Relaxed structures: Fm-3m Pd(100) on Cmcm TiSi2(010)

8 cells of Pd(100) on 5 of TiSi2(010), with [010] along [201]; the film is strained by +2.2% and +1.1% in the plane and −2.5% along its normal. The learned potential PET-MAD placed the film on the substrate, for up to three pairs of terminations. DFT then relaxed up to 6 Å on each side of the interface, with the rest of the substrate held and the rest of the film rigid, and the same atoms of each slab alone.

The interface (Pd48Si40Ti20), relaxed in r2SCAN+rVV10:
108
Lattice="-7.0448 3.5634 0 -3.5224 -7.1268 0 0 0 38.4" pbc="T T F"
Si -8.805 -2.675 7.597
Si -5.283 -2.675 7.597
Si -1.76 -2.675 7.597
Si -5.283 0.889 7.597
Si -1.76 0.889 7.597
Ti -7.045 -4.455 8.187
Ti -3.522 -4.455 8.187
Ti -7.045 -0.892 8.187
Ti -3.522 -0.892 8.187
Ti -7.045 2.671 8.187
Si -3.52 -6.234 10.14
Si -7.043 -2.67 10.14
Si -3.52 -2.67 10.14
Si -7.043 0.893 10.14
Si -3.52 0.893 10.14
Si -8.805 -4.452 10.161
Si -5.282 -4.452 10.161
Si -8.805 -0.889 10.161
Si -5.282 -0.889 10.161
Si -1.76 -0.889 10.161
Ti -8.806 -2.672 12.157
Ti -5.284 -2.672 12.157
Ti -1.761 -2.672 12.157
Ti -5.284 0.891 12.157
Ti -1.761 0.891 12.157
Si -7.045 -4.454 12.729
Si -3.522 -4.454 12.729
Si -7.045 -0.891 12.729
Si -3.522 -0.891 12.729
Si -7.045 2.673 12.729
Si -3.522 -6.236 14.305
Si -7.045 -2.673 14.305
Si -3.522 -2.673 14.305
Si -7.045 0.891 14.305
Si -3.522 0.891 14.305
Ti -5.284 -4.454 14.851
Ti -8.803 -0.889 14.868
Ti -5.285 -0.888 14.867
Ti -1.76 -0.893 14.867
Ti -5.287 2.671 14.868
Si -3.525 -4.465 16.879
Si -7.043 -4.444 16.879
Si -8.806 -2.673 16.882
Si -5.272 -2.674 16.864
Si -1.759 -2.679 16.884
Si -7.038 -0.889 16.898
Si -3.523 -0.891 16.894
Si -5.287 0.897 16.884
Si -1.774 0.892 16.864
Si -7.052 2.671 16.898
Ti -3.565 -6.236 18.803
Ti -7.004 -2.673 18.802
Ti -3.524 -2.711 18.796
Ti -3.522 0.929 18.796
Ti -7.046 0.891 18.871
Si -8.761 -4.423 19.601
Si -8.852 -0.922 19.6
Si -5.24 -0.939 19.631
Si -1.806 -0.844 19.63
Si -5.285 -4.455 20.012
Pd -1.955 -2.541 21.16
Pd -7.187 -1.104 21.169
Pd -5.092 0.759 21.16
Pd -6.905 2.886 21.169
Pd -3.35 -5.056 21.298
Pd -7.22 -3.853 21.3
Pd -4.695 -2.527 21.301
Pd -2.353 0.744 21.301
Pd -8.81 -2.674 23.211
Pd -3.526 -0.891 23.19
Pd -7.047 0.889 23.217
Pd -5.286 -4.456 23.324
Pd -2.659 -3.571 23.453
Pd -6.161 -1.803 23.459
Pd -0.891 0.017 23.459
Pd -4.392 1.787 23.454
Pd -1.761 -1.784 25.239
Pd -7.926 -0.885 25.243
Pd -5.291 -0.002 25.239
Pd -6.17 2.663 25.244
Pd -3.51 -5.348 25.265
Pd -7.064 -3.563 25.265
Pd -4.402 -2.659 25.265
Pd -2.65 0.874 25.265
Pd -5.287 -4.456 27.138
Pd -2.645 -3.565 27.138
Pd -8.81 -2.674 27.138
Pd -6.168 -1.783 27.138
Pd -3.526 -0.892 27.138
Pd -0.884 -0.002 27.138
Pd -7.048 0.889 27.138
Pd -4.407 1.78 27.138
Pd -3.526 -5.347 29.016
Pd -7.049 -3.565 29.016
Pd -4.407 -2.674 29.016
Pd -1.765 -1.783 29.016
Pd -7.929 -0.892 29.016
Pd -5.288 -0.001 29.016
Pd -2.646 0.889 29.016
Pd -6.168 2.671 29.016
Pd -5.288 -4.455 30.884
Pd -2.647 -3.564 30.884
Pd -8.811 -2.674 30.884
Pd -6.169 -1.783 30.884
Pd -3.527 -0.892 30.884
Pd -0.885 -0.001 30.884
Pd -7.05 0.89 30.884
Pd -4.408 1.781 30.884

The strained slab of Fm-3m Pd(100) alone (Pd48), relaxed in r2SCAN+rVV10:
48
Lattice="-7.0448 3.5634 0 -3.5224 -7.1268 0 0 0 22.4" pbc="T T F"
Pd -3.531 -5.348 6.522
Pd -7.054 -3.568 6.522
Pd -4.412 -2.676 6.522
Pd -1.77 -1.785 6.522
Pd -7.934 -0.894 6.522
Pd -5.292 -0.003 6.522
Pd -2.65 0.887 6.522
Pd -6.174 2.669 6.522
Pd -5.293 -4.458 8.402
Pd -2.651 -3.568 8.402
Pd -8.815 -2.676 8.402
Pd -6.173 -1.786 8.402
Pd -3.531 -0.895 8.403
Pd -0.89 -0.004 8.403
Pd -7.054 0.887 8.403
Pd -4.412 1.778 8.402
Pd -3.531 -5.35 10.271
Pd -7.054 -3.568 10.271
Pd -4.412 -2.678 10.271
Pd -1.77 -1.787 10.271
Pd -7.934 -0.896 10.271
Pd -5.293 -0.005 10.271
Pd -2.651 0.886 10.271
Pd -6.173 2.668 10.271
Pd -5.293 -4.46 12.141
Pd -2.651 -3.569 12.141
Pd -8.815 -2.678 12.141
Pd -6.173 -1.787 12.141
Pd -3.531 -0.896 12.141
Pd -0.89 -0.005 12.141
Pd -7.054 0.885 12.141
Pd -4.412 1.776 12.141
Pd -3.532 -5.35 14.019
Pd -7.054 -3.569 14.019
Pd -4.412 -2.678 14.019
Pd -1.771 -1.787 14.019
Pd -7.935 -0.896 14.019
Pd -5.293 -0.005 14.019
Pd -2.651 0.885 14.019
Pd -6.174 2.667 14.019
Pd -5.294 -4.459 15.887
Pd -2.652 -3.568 15.887
Pd -8.816 -2.677 15.887
Pd -6.175 -1.786 15.887
Pd -3.533 -0.896 15.887
Pd -0.891 -0.005 15.887
Pd -7.055 0.886 15.887
Pd -4.413 1.777 15.887

The interface (Pd48Si40Ti20), relaxed in r2SCAN+rVV10:
108
Lattice="-7.0448 3.5634 0 -3.5224 -7.1268 0 0 0 36" pbc="T T F"
Si -3.527 -6.234 6.561
Si -8.808 -4.448 6.576
Si -5.286 -4.448 6.576
Si -7.049 -2.671 6.561
Si -3.527 -2.671 6.561
Si -8.808 -0.885 6.576
Si -5.286 -0.885 6.576
Si -1.763 -0.885 6.576
Si -7.049 0.892 6.561
Si -3.527 0.892 6.561
Ti -8.809 -2.671 8.591
Ti -5.286 -2.671 8.591
Ti -1.764 -2.672 8.591
Ti -5.286 0.892 8.591
Ti -1.764 0.892 8.591
Si -7.048 -4.452 9.078
Si -3.525 -4.452 9.078
Si -7.048 -0.889 9.078
Si -3.525 -0.889 9.078
Si -7.048 2.674 9.078
Si -3.523 -6.236 10.695
Si -7.045 -2.673 10.695
Si -3.523 -2.673 10.695
Si -7.045 0.89 10.695
Si -3.523 0.89 10.695
Ti -5.284 -4.454 11.315
Ti -8.806 -0.891 11.315
Ti -5.284 -0.891 11.315
Ti -1.761 -0.891 11.315
Ti -5.284 2.673 11.315
Si -7.046 -4.455 13.31
Si -3.523 -4.454 13.309
Si -8.801 -2.677 13.298
Si -5.29 -2.668 13.298
Si -1.763 -2.671 13.284
Si -7.046 -0.889 13.31
Si -3.528 -0.891 13.305
Si -5.284 0.891 13.298
Si -1.761 0.888 13.284
Si -7.04 2.672 13.306
Ti -7.082 0.899 15.243
Ti -3.486 0.88 15.242
Ti -3.502 -6.252 15.291
Ti -7.046 -2.671 15.283
Ti -3.548 -2.657 15.292
Si -5.267 -4.467 15.922
Si -8.83 -0.873 15.923
Si -1.762 -0.895 15.892
Si -5.321 -0.772 16.043
Si -5.249 2.551 16.037
Si -8.756 -2.677 17.481
Si -5.339 -2.67 17.493
Si -1.762 -2.63 17.511
Si -1.766 0.848 17.494
Ti -3.579 -0.911 17.948
Ti -6.986 2.697 17.945
Ti -7.022 -4.542 17.963
Ti -3.528 -4.459 18.033
Ti -7.081 -0.812 17.964
Si -5.293 0.879 18.824
Pd -4.524 -6.246 19.785
Pd -5.321 -3.455 19.8
Pd -2.575 -2.694 19.794
Pd -8.809 -1.927 19.794
Pd -7.952 -4.455 20.198
Pd -6.18 -0.929 20.202
Pd -3.521 -0.023 20.196
Pd -7.101 1.756 20.171
Pd -3.545 -4.476 21.761
Pd -6.089 -5.311 21.964
Pd -9.777 -3.487 21.958
Pd -7.071 -2.692 22.001
Pd -4.365 -1.903 21.97
Pd -1.782 -0.915 22
Pd -8.048 -0.075 21.963
Pd -5.316 0.875 22.058
Pd -4.422 -6.233 23.882
Pd -7.958 -4.461 23.865
Pd -5.284 -3.594 23.878
Pd -2.672 -2.719 23.883
Pd -8.858 -1.795 23.877
Pd -6.184 -0.924 23.866
Pd -3.533 -0.017 23.866
Pd -7.085 1.759 23.871
Pd -6.19 -5.366 25.753
Pd -3.548 -4.475 25.753
Pd -9.712 -3.584 25.753
Pd -7.071 -2.694 25.753
Pd -4.429 -1.803 25.753
Pd -1.787 -0.912 25.753
Pd -7.951 -0.021 25.753
Pd -5.309 0.87 25.753
Pd -4.429 -6.257 27.632
Pd -7.952 -4.475 27.632
Pd -5.31 -3.584 27.632
Pd -2.668 -2.693 27.632
Pd -8.832 -1.803 27.632
Pd -6.19 -0.912 27.632
Pd -3.549 -0.021 27.632
Pd -7.071 1.761 27.632
Pd -6.191 -5.365 29.5
Pd -3.549 -4.475 29.5
Pd -9.713 -3.584 29.5
Pd -7.072 -2.693 29.5
Pd -4.43 -1.802 29.5
Pd -1.788 -0.911 29.5
Pd -7.952 -0.02 29.5
Pd -5.31 0.87 29.5
